Relaxed surfaces of Pd16B3 (C2/c)

Miller indices refer to the conventional cell with roughly a = 16.2 Å, b = 8.1 Å, c = 9.0 Å, beta = 116.7°. A slab's termination, or an adsorbate's site, needn't be the most stable one. Unless it was free, the lattice is the bulk crystal's, which may come from another functional.

A (010) slab with O added as an adsorbate (18 B, 1 O and 96 Pd atoms), relaxed in RPBE with the first 57 atoms held:
115
Lattice="9.164 0 0 1.7394 14.7164 0 0 0 24.7111" pbc="T T F"
Pd 7.763 2.727 5.885
Pd 3.161 7.358 5.946
Pd 7.722 11.99 5.885
Pd 6.873 0 6.048
Pd 4.139 0.922 5.976
Pd 1.371 1.826 5.983
B 3.198 2.759 6.013
Pd 5.024 3.696 5.977
Pd 2.266 4.596 5.981
Pd 8.672 5.514 5.971
Pd 5.908 6.437 5.987
B 7.743 7.358 6.02
Pd 9.577 8.28 5.987
Pd 6.813 9.202 5.971
Pd 4.056 10.12 5.981
Pd 10.461 11.02 5.977
B 3.123 11.957 6.013
Pd 4.95 12.89 5.983
Pd 2.182 13.795 5.976
B 7.8 2.697 7.905
B 7.686 12.019 7.905
Pd 2.291 0 7.999
Pd 8.737 0.863 8.001
Pd 5.917 1.817 8.005
Pd 0.469 3.685 7.983
Pd 6.844 4.605 7.996
Pd 4.107 5.497 8.012
Pd 1.293 6.41 8.006
B 3.161 7.358 7.992
Pd 5.029 8.306 8.006
Pd 2.214 9.22 8.012
Pd 8.641 10.112 7.996
Pd 5.853 11.032 7.983
Pd 9.568 12.899 8.005
Pd 6.749 13.854 8.001
Pd 3.197 2.764 8.094
Pd 7.743 7.358 8.093
Pd 3.124 11.953 8.094
Pd 6.873 0 10.041
Pd 2.254 4.603 10.016
Pd 4.067 10.114 10.016
B 2.291 0 10.087
Pd 4.158 0.943 10.087
Pd 1.35 1.861 10.074
Pd 7.778 2.747 10.073
Pd 4.984 3.666 10.089
B 6.821 4.646 10.138
Pd 8.699 5.534 10.087
Pd 5.888 6.483 10.087
Pd 3.161 7.358 10.093
Pd 9.598 8.233 10.087
Pd 6.786 9.183 10.087
B 8.664 10.07 10.138
Pd 1.338 11.05 10.089
Pd 7.708 11.97 10.073
Pd 4.971 12.856 10.074
Pd 2.164 13.774 10.087
B 6.873 0 12.121
Pd 8.74 0.944 12.124
Pd 5.929 1.859 12.135
Pd 3.195 2.747 12.133
Pd 9.563 3.67 12.122
B 2.236 4.645 12.072
Pd 4.109 5.544 12.126
Pd 1.31 6.486 12.128
Pd 7.743 7.358 12.11
Pd 5.011 8.23 12.128
Pd 2.213 9.172 12.126
B 4.085 10.071 12.072
Pd 5.923 11.046 12.122
Pd 3.127 11.969 12.133
Pd 9.557 12.857 12.135
Pd 6.746 13.772 12.124
Pd 2.291 0 12.17
Pd 6.83 4.6 12.192
Pd 8.656 10.116 12.192
Pd 7.775 2.766 14.107
Pd 3.161 7.358 14.142
Pd 7.711 11.95 14.107
Pd 6.873 0 14.208
Pd 4.15 0.859 14.208
Pd 1.334 1.825 14.206
Pd 5.044 3.683 14.216
Pd 2.264 4.615 14.21
Pd 8.68 5.498 14.192
Pd 5.865 6.414 14.189
B 7.743 7.358 14.211
Pd 9.621 8.302 14.189
Pd 6.805 9.219 14.192
Pd 4.058 10.101 14.21
Pd 10.441 11.033 14.216
Pd 4.988 12.891 14.206
Pd 2.171 13.858 14.208
B 3.215 2.697 14.299
B 3.106 12.019 14.299
Pd 2.291 0 16.157
Pd 8.718 0.937 16.225
Pd 5.956 1.822 16.212
B 7.776 2.776 16.186
Pd 9.593 3.726 16.223
Pd 6.818 4.6 16.218
Pd 4.05 5.566 16.175
Pd 1.381 6.481 16.151
Pd 4.94 8.235 16.151
Pd 2.271 9.151 16.175
Pd 8.668 10.117 16.218
Pd 5.893 10.99 16.223
B 7.71 11.941 16.186
Pd 9.53 12.894 16.212
Pd 6.767 13.779 16.225
Pd 3.193 2.748 16.317
Pd 7.743 7.358 16.252
Pd 3.128 11.969 16.317
B 3.161 7.358 17.204
O 3.161 7.358 18.472

A (010) slab with O2H added as an adsorbate (18 B, 1 H, 2 O and 96 Pd atoms), relaxed in RPBE with the first 57 atoms held:
117
Lattice="9.164 0 0 1.7394 14.7164 0 0 0 24.7111" pbc="T T F"
Pd 7.763 2.727 5.885
Pd 3.161 7.358 5.946
Pd 7.722 11.99 5.885
Pd 6.873 0 6.048
Pd 4.139 0.922 5.976
Pd 1.371 1.826 5.983
B 3.198 2.759 6.013
Pd 5.024 3.696 5.977
Pd 2.266 4.596 5.981
Pd 8.672 5.514 5.971
Pd 5.908 6.437 5.987
B 7.743 7.358 6.02
Pd 9.577 8.28 5.987
Pd 6.813 9.202 5.971
Pd 4.056 10.12 5.981
Pd 10.461 11.02 5.977
B 3.123 11.957 6.013
Pd 4.95 12.89 5.983
Pd 2.182 13.795 5.976
B 7.8 2.697 7.905
B 7.686 12.019 7.905
Pd 2.291 0 7.999
Pd 8.737 0.863 8.001
Pd 5.917 1.817 8.005
Pd 0.469 3.685 7.983
Pd 6.844 4.605 7.996
Pd 4.107 5.497 8.012
Pd 1.293 6.41 8.006
B 3.161 7.358 7.992
Pd 5.029 8.306 8.006
Pd 2.214 9.22 8.012
Pd 8.641 10.112 7.996
Pd 5.853 11.032 7.983
Pd 9.568 12.899 8.005
Pd 6.749 13.854 8.001
Pd 3.197 2.764 8.094
Pd 7.743 7.358 8.093
Pd 3.124 11.953 8.094
Pd 6.873 0 10.041
Pd 2.254 4.603 10.016
Pd 4.067 10.114 10.016
B 2.291 0 10.087
Pd 4.158 0.943 10.087
Pd 1.35 1.861 10.074
Pd 7.778 2.747 10.073
Pd 4.984 3.666 10.089
B 6.821 4.646 10.138
Pd 8.699 5.534 10.087
Pd 5.888 6.483 10.087
Pd 3.161 7.358 10.093
Pd 9.598 8.233 10.087
Pd 6.786 9.183 10.087
B 8.664 10.07 10.138
Pd 1.338 11.05 10.089
Pd 7.708 11.97 10.073
Pd 4.971 12.856 10.074
Pd 2.164 13.774 10.087
Pd 8.735 0.948 12.125
Pd 5.94 1.862 12.143
Pd 3.201 2.744 12.129
Pd 9.568 3.661 12.127
B 2.239 4.642 12.074
Pd 4.121 5.532 12.117
Pd 1.309 6.482 12.123
Pd 7.745 7.356 12.114
Pd 5.018 8.233 12.124
Pd 2.207 9.18 12.126
B 4.085 10.068 12.073
Pd 5.92 11.051 12.125
Pd 3.127 11.965 12.137
Pd 9.556 12.853 12.135
Pd 6.744 13.775 12.124
B 8.612 14.712 12.118
Pd 6.847 4.59 12.197
Pd 8.651 10.112 12.196
Pd 4.028 14.711 12.167
Pd 7.796 2.768 14.13
Pd 3.167 7.352 14.111
Pd 7.71 11.957 14.111
Pd 6.878 0.008 14.205
Pd 4.15 0.853 14.208
Pd 1.342 1.815 14.187
Pd 5.068 3.68 14.215
Pd 2.287 4.604 14.212
Pd 8.7 5.488 14.189
Pd 5.881 6.408 14.193
B 7.748 7.351 14.215
Pd 9.614 8.297 14.21
Pd 6.805 9.216 14.199
Pd 4.062 10.109 14.216
Pd 10.436 11.025 14.229
Pd 4.984 12.899 14.209
Pd 2.166 13.849 14.198
B 3.23 2.694 14.29
B 3.103 12.015 14.303
Pd 2.254 0 16.155
Pd 8.68 0.99 16.181
Pd 6.031 1.865 16.154
Pd 9.567 3.636 16.157
Pd 6.923 4.514 16.186
Pd 4.138 5.507 16.236
Pd 1.348 6.396 16.218
B 3.176 7.335 16.183
Pd 5.001 8.283 16.213
Pd 2.237 9.177 16.235
Pd 8.635 10.13 16.224
Pd 5.886 11.037 16.224
B 7.712 11.978 16.187
Pd 9.538 12.916 16.22
Pd 6.774 13.821 16.232
Pd 3.203 2.717 16.308
Pd 7.737 7.325 16.258
Pd 3.135 11.975 16.323
B 7.788 2.771 17.1
O 7.853 2.574 18.479
O 7.522 3.84 19.266
H 7.149 3.396 20.052

A (010) slab with O2H added as an adsorbate (18 B, 1 H, 2 O and 96 Pd atoms), relaxed in RPBE with the first 57 atoms held:
117
Lattice="9.164 0 0 1.7394 14.7164 0 0 0 24.7111" pbc="T T F"
Pd 7.763 2.727 5.885
Pd 3.161 7.358 5.946
Pd 7.722 11.99 5.885
Pd 6.873 0 6.048
Pd 4.139 0.922 5.976
Pd 1.371 1.826 5.983
B 3.198 2.759 6.013
Pd 5.024 3.696 5.977
Pd 2.266 4.596 5.981
Pd 8.672 5.514 5.971
Pd 5.908 6.437 5.987
B 7.743 7.358 6.02
Pd 9.577 8.28 5.987
Pd 6.813 9.202 5.971
Pd 4.056 10.12 5.981
Pd 10.461 11.02 5.977
B 3.123 11.957 6.013
Pd 4.95 12.89 5.983
Pd 2.182 13.795 5.976
B 7.8 2.697 7.905
B 7.686 12.019 7.905
Pd 2.291 0 7.999
Pd 8.737 0.863 8.001
Pd 5.917 1.817 8.005
Pd 0.469 3.685 7.983
Pd 6.844 4.605 7.996
Pd 4.107 5.497 8.012
Pd 1.293 6.41 8.006
B 3.161 7.358 7.992
Pd 5.029 8.306 8.006
Pd 2.214 9.22 8.012
Pd 8.641 10.112 7.996
Pd 5.853 11.032 7.983
Pd 9.568 12.899 8.005
Pd 6.749 13.854 8.001
Pd 3.197 2.764 8.094
Pd 7.743 7.358 8.093
Pd 3.124 11.953 8.094
Pd 6.873 0 10.041
Pd 2.254 4.603 10.016
Pd 4.067 10.114 10.016
B 2.291 0 10.087
Pd 4.158 0.943 10.087
Pd 1.35 1.861 10.074
Pd 7.778 2.747 10.073
Pd 4.984 3.666 10.089
B 6.821 4.646 10.138
Pd 8.699 5.534 10.087
Pd 5.888 6.483 10.087
Pd 3.161 7.358 10.093
Pd 9.598 8.233 10.087
Pd 6.786 9.183 10.087
B 8.664 10.07 10.138
Pd 1.338 11.05 10.089
Pd 7.708 11.97 10.073
Pd 4.971 12.856 10.074
Pd 2.164 13.774 10.087
B 6.874 -0.001 12.126
Pd 8.742 0.937 12.129
Pd 5.929 1.856 12.145
Pd 3.199 2.744 12.139
Pd 9.569 3.665 12.114
B 2.24 4.643 12.073
Pd 4.117 5.535 12.119
Pd 1.308 6.482 12.124
Pd 7.744 7.36 12.11
Pd 5.016 8.231 12.121
Pd 2.206 9.182 12.12
B 4.085 10.07 12.07
Pd 5.919 11.053 12.124
Pd 3.125 11.97 12.136
Pd 9.554 12.855 12.138
Pd 6.747 13.773 12.126
Pd 6.837 4.601 12.192
Pd 8.647 10.125 12.196
Pd 4.036 14.713 12.171
Pd 7.789 2.771 14.098
Pd 3.162 7.355 14.113
Pd 7.702 11.97 14.126
Pd 4.145 0.849 14.217
Pd 1.342 1.816 14.196
Pd 5.055 3.691 14.221
Pd 2.27 4.604 14.214
Pd 8.693 5.5 14.19
Pd 5.877 6.412 14.198
B 7.745 7.358 14.212
Pd 9.611 8.309 14.195
Pd 6.803 9.221 14.19
Pd 4.062 10.1 14.21
Pd 10.437 11.033 14.218
Pd 4.987 12.892 14.207
Pd 2.185 13.864 14.218
Pd 8.607 14.704 14.219
B 3.228 2.701 14.307
B 3.113 12.009 14.296
Pd 8.719 0.932 16.21
Pd 5.998 1.844 16.192
B 7.803 2.795 16.179
Pd 0.462 3.706 16.228
Pd 6.859 4.621 16.224
Pd 4.091 5.503 16.239
Pd 1.326 6.439 16.215
B 3.167 7.346 16.189
Pd 5 8.269 16.216
Pd 2.234 9.189 16.232
Pd 8.651 10.12 16.226
Pd 5.894 11 16.219
B 7.718 11.955 16.202
Pd 9.546 12.892 16.223
Pd 3.967 14.677 16.21
Pd 3.192 2.698 16.325
Pd 7.75 7.369 16.258
Pd 3.126 11.945 16.316
Pd 6.776 13.779 16.336
O 5.181 14.556 17.857
O 3.69 1.205 18.451
H 2.976 1.22 19.121

A (010) slab (18 B and 96 Pd atoms), relaxed in RPBE with the first 57 atoms held:
114
Lattice="9.164 0 0 1.7394 14.7164 0 0 0 24.7111" pbc="T T F"
Pd 7.763 2.727 5.885
Pd 3.161 7.358 5.946
Pd 7.722 11.99 5.885
Pd 6.873 0 6.048
Pd 4.139 0.922 5.976
Pd 1.371 1.826 5.983
B 3.198 2.759 6.013
Pd 5.024 3.696 5.977
Pd 2.266 4.596 5.981
Pd 8.672 5.514 5.971
Pd 5.908 6.437 5.987
B 7.743 7.358 6.02
Pd 9.577 8.28 5.987
Pd 6.813 9.202 5.971
Pd 4.056 10.12 5.981
Pd 10.461 11.02 5.977
B 3.123 11.957 6.013
Pd 4.95 12.89 5.983
Pd 2.182 13.795 5.976
B 7.8 2.697 7.905
B 7.686 12.019 7.905
Pd 2.291 0 7.999
Pd 8.737 0.863 8.001
Pd 5.917 1.817 8.005
Pd 0.469 3.685 7.983
Pd 6.844 4.605 7.996
Pd 4.107 5.497 8.012
Pd 1.293 6.41 8.006
B 3.161 7.358 7.992
Pd 5.029 8.306 8.006
Pd 2.214 9.22 8.012
Pd 8.641 10.112 7.996
Pd 5.853 11.032 7.983
Pd 9.568 12.899 8.005
Pd 6.749 13.854 8.001
Pd 3.197 2.764 8.094
Pd 7.743 7.358 8.093
Pd 3.124 11.953 8.094
Pd 6.873 0 10.041
Pd 2.254 4.603 10.016
Pd 4.067 10.114 10.016
B 2.291 0 10.087
Pd 4.158 0.943 10.087
Pd 1.35 1.861 10.074
Pd 7.778 2.747 10.073
Pd 4.984 3.666 10.089
B 6.821 4.646 10.138
Pd 8.699 5.534 10.087
Pd 5.888 6.483 10.087
Pd 3.161 7.358 10.093
Pd 9.598 8.233 10.087
Pd 6.786 9.183 10.087
B 8.664 10.07 10.138
Pd 1.338 11.05 10.089
Pd 7.708 11.97 10.073
Pd 4.971 12.856 10.074
Pd 2.164 13.774 10.087
Pd 8.744 0.938 12.124
Pd 5.936 1.857 12.137
Pd 3.201 2.742 12.136
Pd 9.572 3.662 12.123
B 2.243 4.642 12.074
Pd 4.12 5.53 12.123
Pd 1.31 6.48 12.124
Pd 7.747 7.353 12.115
Pd 5.021 8.227 12.126
Pd 2.211 9.178 12.123
B 4.089 10.065 12.073
Pd 5.923 11.046 12.122
Pd 3.13 11.965 12.134
Pd 9.559 12.851 12.137
Pd 6.75 13.77 12.123
B 8.617 14.712 12.122
Pd 6.842 4.595 12.194
Pd 8.654 10.111 12.194
Pd 4.035 14.712 12.169
Pd 7.788 2.757 14.114
Pd 3.169 7.351 14.115
Pd 7.713 11.945 14.112
Pd 4.163 0.854 14.209
Pd 1.347 1.81 14.205
Pd 5.059 3.678 14.226
Pd 2.272 4.597 14.215
Pd 8.697 5.488 14.197
Pd 5.884 6.401 14.202
B 7.751 7.35 14.215
Pd 9.618 8.299 14.201
Pd 6.806 9.211 14.196
Pd 4.067 10.104 14.214
Pd 10.444 11.022 14.224
Pd 4.992 12.892 14.203
Pd 2.176 13.848 14.208
Pd 8.622 14.709 14.21
B 3.228 2.69 14.302
B 3.11 12.012 14.3
Pd 8.73 0.911 16.231
Pd 5.969 1.816 16.221
B 7.795 2.753 16.19
Pd 0.456 3.687 16.232
Pd 6.86 4.588 16.229
Pd 4.098 5.503 16.238
Pd 1.336 6.429 16.219
B 3.172 7.348 16.189
Pd 5.007 8.269 16.218
Pd 2.245 9.193 16.237
Pd 8.646 10.108 16.228
Pd 5.887 11.011 16.229
B 7.713 11.942 16.193
Pd 9.538 12.88 16.219
Pd 6.778 13.785 16.228
Pd 4.041 14.707 16.161
Pd 3.196 2.716 16.323
Pd 7.753 7.348 16.261
Pd 3.147 11.981 16.321

A (310) slab (18 B and 96 Pd atoms), relaxed in r2SCAN:
114
Lattice="9.0086 0 0 -3.6479 14.1511 0 0 0 26.7728" pbc="T T F"
Pd 4.831 3.759 7.296
Pd 5.763 8.561 7.507
Pd 3.008 1.704 7.563
Pd 3.905 6.558 7.776
Pd -2.436 13.646 7.8
Pd 4.858 11.415 7.948
Pd 2.088 4.32 8.014
Pd 0.355 2.109 8.2
Pd 2.999 9.193 8.237
Pd 1.259 6.95 8.384
B -0.59 14.068 8.5
Pd 3.9 14.144 8.457
Pd -0.573 4.803 8.672
Pd 2.098 11.875 8.697
B 3.955 4.78 8.778
Pd 0.319 9.724 8.872
Pd 6.62 2.559 8.961
B 4.874 9.577 8.962
Pd 4.906 0.356 9.199
Pd -1.464 7.42 9.187
Pd 5.833 5.27 9.517
Pd -0.563 12.286 9.47
B 3.901 12.409 9.495
Pd -2.296 10.126 9.737
Pd 3.972 2.989 9.844
B -0.553 3.062 9.757
B 0.386 7.97 9.878
Pd 2.137 0.858 10.106
Pd 4.867 7.854 10.094
Pd -3.243 12.785 10.313
Pd 3.031 5.738 10.353
Pd 1.289 3.517 10.581
Pd 3.943 10.575 10.583
Pd 8.465 1.273 10.823
Pd 2.172 8.395 10.803
Pd 0.341 6.15 11.021
Pd 2.999 13.266 11.109
Pd 1.234 11.027 11.248
Pd 7.532 3.976 11.35
Pd 5.794 1.712 11.52
Pd -0.569 8.861 11.548
Pd 6.608 6.627 11.824
Pd 0.322 13.721 11.785
Pd 4.857 4.444 12.074
Pd -1.528 11.482 12.051
Pd 5.76 9.304 12.342
Pd 3.012 2.201 12.354
Pd 3.942 7.182 12.607
Pd -2.361 14.132 12.577
B -0.583 7.07 12.668
B 0.322 11.961 12.842
Pd 2.096 4.895 12.861
Pd 4.83 12.001 12.875
B 4.883 2.594 13.105
Pd 0.343 2.735 13.099
Pd 2.975 9.765 13.113
Pd 7.52 0.467 13.375
Pd 1.266 7.568 13.398
Pd -0.565 5.3 13.674
B 3.904 5.44 13.668
Pd 2.163 12.42 13.66
Pd 6.69 3.14 13.911
Pd 0.308 10.185 13.898
B 4.816 10.225 13.93
B 0.361 0.964 14.105
Pd 4.845 0.853 14.166
Pd -1.509 8.053 14.195
Pd 5.774 5.833 14.419
Pd -0.622 12.882 14.431
Pd 3.929 3.59 14.699
Pd -2.342 10.703 14.722
Pd 2.178 1.408 14.948
Pd 4.817 8.464 14.988
Pd -3.301 13.325 15.225
Pd 2.992 6.322 15.253
Pd 1.255 4.059 15.422
Pd 3.905 11.158 15.525
Pd 2.139 8.92 15.664
Pd 8.446 1.884 15.752
Pd 0.322 6.762 15.949
Pd 2.967 13.791 15.97
Pd 7.497 4.517 16.192
Pd 1.196 11.61 16.19
Pd 5.755 2.296 16.42
Pd -0.627 9.401 16.46
Pd 3.919 0.181 16.679
Pd 6.649 7.176 16.666
B 8.401 0.064 16.894
Pd 4.814 5.045 16.929
B 0.331 4.973 17.016
Pd -1.574 12.06 17.035
Pd 2.954 2.764 17.256
B 1.237 9.777 17.278
Pd 5.702 9.899 17.303
Pd 1.242 0.614 17.586
Pd 3.881 7.678 17.573
Pd 2.167 5.475 17.812
B 0.264 12.608 17.811
Pd 4.819 12.462 17.9
B 4.831 3.254 17.995
Pd 0.351 3.232 18.1
Pd 3.04 10.31 18.076
Pd 1.239 8.041 18.316
B 5.728 8.118 18.273
Pd 7.527 1.085 18.388
Pd 2.139 12.992 18.535
Pd -0.578 5.925 18.573
Pd 6.698 3.714 18.758
Pd 0.28 10.77 18.824
Pd 4.882 1.477 18.997
Pd -1.434 8.539 18.973
Pd 5.778 6.33 19.21
Pd -0.625 13.625 19.266
Pd 3.955 4.275 19.477

A (111) slab (18 B and 96 Pd atoms), relaxed in r2SCAN:
114
Lattice="9.0592 0 0 -0.0012 12.1203 0 0 0 28.7886" pbc="T T F"
Pd 7.573 8.534 7.286
Pd 8.6 5.727 7.521
Pd 4.03 11.886 7.562
Pd 0.414 3.112 7.819
Pd 4.933 9.072 7.843
Pd 1.384 0.311 8.111
Pd 5.761 6.406 8.094
Pd 6.751 3.801 8.354
Pd 2.213 9.787 8.413
Pd 7.652 1.048 8.619
Pd 3.114 7.145 8.629
B 7.601 7.058 8.632
Pd 4.056 4.396 8.935
Pd 8.598 10.52 8.911
B 4.063 10.504 9.009
Pd 4.896 1.747 9.226
B 0.501 1.704 9.254
Pd 0.464 7.796 9.261
Pd 1.325 5.091 9.543
Pd 5.94 11.193 9.572
Pd 2.315 2.446 9.864
B 6.687 2.444 9.863
Pd 6.743 8.506 9.941
B 3.169 5.788 10.151
Pd 7.686 5.758 10.228
Pd 3.147 11.897 10.246
Pd 8.589 3.117 10.517
B 8.625 9.246 10.516
Pd 4.057 9.121 10.551
Pd 0.426 0.38 10.822
Pd 4.995 6.475 10.8
Pd 5.828 3.816 11.117
Pd 1.4 9.864 11.114
Pd 6.765 1.069 11.406
Pd 2.229 7.164 11.397
Pd 3.145 4.419 11.713
Pd 7.664 10.569 11.738
Pd 4.062 1.793 11.951
Pd 8.595 7.816 12.021
Pd 0.45 5.168 12.247
Pd 5.003 11.145 12.241
Pd 1.364 2.414 12.556
Pd 5.88 8.53 12.58
Pd 6.823 5.763 12.849
Pd 2.185 11.851 12.883
Pd 7.654 3.107 13.178
Pd 3.15 9.217 13.171
B 4.041 0.362 13.428
Pd 8.588 0.468 13.46
Pd 4.054 6.469 13.461
B 0.443 3.788 13.785
Pd 4.971 3.824 13.767
Pd 0.454 9.834 13.775
Pd 5.905 1.091 14.089
Pd 1.285 7.141 14.068
B 5.964 7.132 14.083
Pd 2.284 4.483 14.395
Pd 6.751 10.518 14.394
Pd 3.132 1.789 14.7
B 3.071 7.869 14.705
Pd 7.75 7.859 14.72
Pd 8.581 5.167 15.013
Pd 4.064 11.177 15.022
B 8.592 11.213 15.003
Pd 0.448 2.412 15.329
Pd 4.981 8.532 15.327
B 4.996 2.518 15.361
Pd 5.885 5.783 15.617
Pd 1.381 11.894 15.611
Pd 6.85 3.149 15.906
Pd 2.212 9.237 15.939
Pd 7.673 0.466 16.233
Pd 3.155 6.47 16.208
Pd 4.033 3.855 16.547
Pd 8.585 9.832 16.542
Pd 4.974 1.087 16.837
Pd 0.44 7.185 16.768
Pd 1.371 4.431 17.05
Pd 5.89 10.581 17.076
Pd 2.271 1.811 17.383
Pd 6.806 7.837 17.392
Pd 7.636 5.137 17.674
Pd 3.207 11.184 17.671
Pd 8.61 2.501 17.967
Pd 4.04 8.526 17.988
Pd 4.979 5.879 18.238
B 0.41 5.754 18.273
Pd 0.446 11.884 18.272
Pd 5.888 3.104 18.542
Pd 1.349 9.243 18.561
B 5.866 9.212 18.638
Pd 2.292 6.494 18.848
B 2.349 0.437 18.926
Pd 6.721 0.435 18.925
Pd 3.095 3.807 19.217
Pd 7.71 9.91 19.245
B 8.535 1.177 19.534
Pd 8.571 7.205 19.528
Pd 4.14 1.134 19.563
B 4.972 4.497 19.78
Pd 0.437 4.481 19.877
Pd 4.979 10.604 19.854
Pd 1.384 1.832 20.17
B 1.434 7.942 20.157
Pd 5.921 7.855 20.159
Pd 6.822 5.213 20.376
Pd 2.284 11.199 20.435
Pd 7.653 2.569 20.677
Pd 3.274 8.595 20.695
Pd 4.103 5.929 20.946
Pd 8.621 11.888 20.969
Pd 5.005 3.114 21.226
Pd 0.436 9.273 21.267
Pd 1.462 6.467 21.503

A (31-2) slab (18 B and 96 Pd atoms), relaxed in r2SCAN:
114
Lattice="9.8741 0 0 -1.6751 14.5174 0 0 0 25.374" pbc="T T F"
Pd 8.986 6.308 7.298
Pd 6.58 4.999 7.425
Pd 1.517 4.885 7.507
Pd 8.969 3.531 7.745
Pd 3.962 3.635 7.667
Pd 6.538 2.169 7.815
Pd 3.98 0.9 8.036
Pd 1.505 2.203 7.98
Pd 8.959 0.811 8.132
Pd -0.144 14.005 8.19
Pd 4.865 13.796 8.257
B 0.773 6.539 8.398
Pd 7.353 12.491 8.455
Pd 2.252 12.753 8.472
Pd 0.028 10.989 8.703
B 5.669 3.846 8.77
Pd 5.1 10.993 8.784
B 3.17 11.118 8.828
Pd 7.454 9.604 8.928
Pd 2.332 9.399 8.997
B 5.687 0.852 9.192
Pd -0.077 8.189 9.242
Pd 4.858 8.193 9.164
Pd 7.334 6.766 9.443
Pd 2.46 6.734 9.485
B -0.795 12.636 9.545
Pd 4.85 5.462 9.73
Pd -0.101 5.324 9.824
Pd 2.432 3.979 9.966
Pd 7.349 3.974 9.99
Pd -0.12 2.542 10.189
Pd 4.858 2.556 10.205
B 6.514 8.427 10.337
Pd 2.42 1.101 10.374
Pd 7.355 1.129 10.401
Pd 8.147 14.261 10.585
Pd 3.176 14.231 10.652
Pd 5.651 12.839 10.783
Pd 3.234 11.444 10.934
Pd 0.763 12.841 10.851
Pd 8.157 11.379 11.014
B 1.573 2.722 11.341
Pd 0.706 9.992 11.255
Pd 5.687 10.02 11.329
Pd 3.265 8.554 11.51
Pd 8.2 8.584 11.547
Pd 0.744 7.16 11.765
Pd 5.7 7.16 11.795
Pd 3.253 5.704 12.009
Pd 8.172 5.8 11.989
B 7.273 13.008 12.019
Pd 5.666 4.355 12.218
Pd 0.741 4.37 12.298
Pd 8.179 2.878 12.448
B 2.378 10.24 12.412
Pd 3.272 2.919 12.504
Pd 0.729 1.464 12.722
Pd 5.723 1.546 12.652
Pd 3.181 0.091 12.87
Pd 8.148 0.133 12.926
B 2.4 7.288 12.962
Pd 4.036 13.158 13.076
Pd -0.889 13.173 13.156
B 7.378 4.52 13.355
Pd 6.479 11.728 13.385
Pd 1.525 11.824 13.365
Pd -0.923 10.368 13.579
Pd 4.033 10.368 13.609
Pd 6.452 8.944 13.827
Pd 1.512 8.974 13.864
B 4.879 0.288 14.033
Pd 8.964 7.507 14.045
Pd 4.071 7.536 14.119
Pd 1.543 6.084 14.44
Pd 6.495 6.148 14.36
Pd 4.014 4.687 14.523
Pd 9.001 4.689 14.591
Pd 1.602 3.296 14.722
Pd 6.504 3.267 14.789
Pd 4.032 1.909 15
Pd 8.971 1.881 14.973
B 8.138 9.101 15.037
Pd 1.594 0.455 15.169
Pd 6.572 0.468 15.185
Pd 2.346 13.549 15.408
Pd 7.302 13.554 15.384
Pd 4.878 12.204 15.55
Pd -0.072 12.065 15.644
B 5.572 4.892 15.829
Pd 2.317 10.794 15.889
Pd 7.317 10.762 15.931
Pd 4.855 9.338 16.132
B 0.765 2.158 16.182
Pd -0.081 9.335 16.21
Pd 7.197 7.924 16.446
Pd 2.445 8.129 16.377
B 1.608 6.41 16.546
Pd -0.323 6.535 16.59
B -0.892 13.681 16.604
Pd 4.749 6.539 16.671
Pd 2.525 4.775 16.902
Pd 7.299 5.037 16.919
B 4.004 10.989 16.976
Pd -0.088 3.732 17.117
Pd 7.367 2.199 17.242
Pd 4.921 3.523 17.184
Pd 2.472 2.111 17.338
Pd 4.947 0.808 17.394
Pd -0.086 0.842 17.559
Pd 5.682 13.997 17.629
Pd 0.815 13.893 17.707
Pd 8.071 12.529 17.949
Pd 3.26 12.643 17.867
Pd 5.665 11.22 18.076
